Relaxed surfaces of SeTeBe2 (P-4m2)

Miller indices refer to the conventional cell with roughly a = 3.8 Å, c = 5.4 Å. A slab's termination, or an adsorbate's site, needn't be the most stable one. Unless it was free, the lattice is the bulk crystal's, which may come from another functional.

A (100) slab (8 Be, 4 Se and 4 Te atoms), relaxed in r2SCAN with the first 8 atoms held:
16
Lattice="3.8339 0 0 0 5.4072 0 0 0 27.6787" pbc="T T F"
Se 0 0 10.964
Be 1.917 1.242 10.964
Te 1.917 2.704 12.881
Be 0 4.166 12.881
Se 0 0 14.798
Be 1.917 1.242 14.798
Te 1.917 2.704 16.715
Be 0 4.166 16.715
Se 0 5.32 7.114
Be 1.917 0.889 7.526
Te 1.917 2.717 9.018
Be 0 4.174 9.035
Se 0 0.026 18.589
Be 1.917 1.282 18.721
Be 0 3.785 20.008
Te 1.917 2.652 20.759

A (112) slab (14 Be, 7 Se and 7 Te atoms), relaxed in r2SCAN:
28
Lattice="5.422 0 0 0 7.6574 0 0 0 25.9022" pbc="T T F"
Te 2.743 1.956 6.955
Se 2.704 5.659 7.214
Be 1.765 7.559 7.621
Be 1.573 3.878 7.719
Be 4.016 5.638 9.03
Be 3.966 1.987 9.085
Te 5.353 7.656 9.099
Se 5.346 3.799 9.151
Se 2.653 1.892 10.998
Be 1.307 3.728 10.981
Be 1.281 0.065 11.119
Te 2.659 5.733 11.054
Be 3.999 1.812 12.847
Te 5.357 3.808 12.951
Se 5.356 7.636 12.951
Be 3.999 5.803 13.055
Te 2.659 1.882 14.848
Be 1.281 7.551 14.783
Be 1.307 3.887 14.921
Se 2.653 5.723 14.905
Se 5.346 3.817 16.752
Be 3.966 5.629 16.817
Te 5.353 7.617 16.803
Be 4.016 1.978 16.872
Be 1.573 3.737 18.183
Be 1.765 0.057 18.281
Se 2.704 1.956 18.688
Te 2.743 5.659 18.947
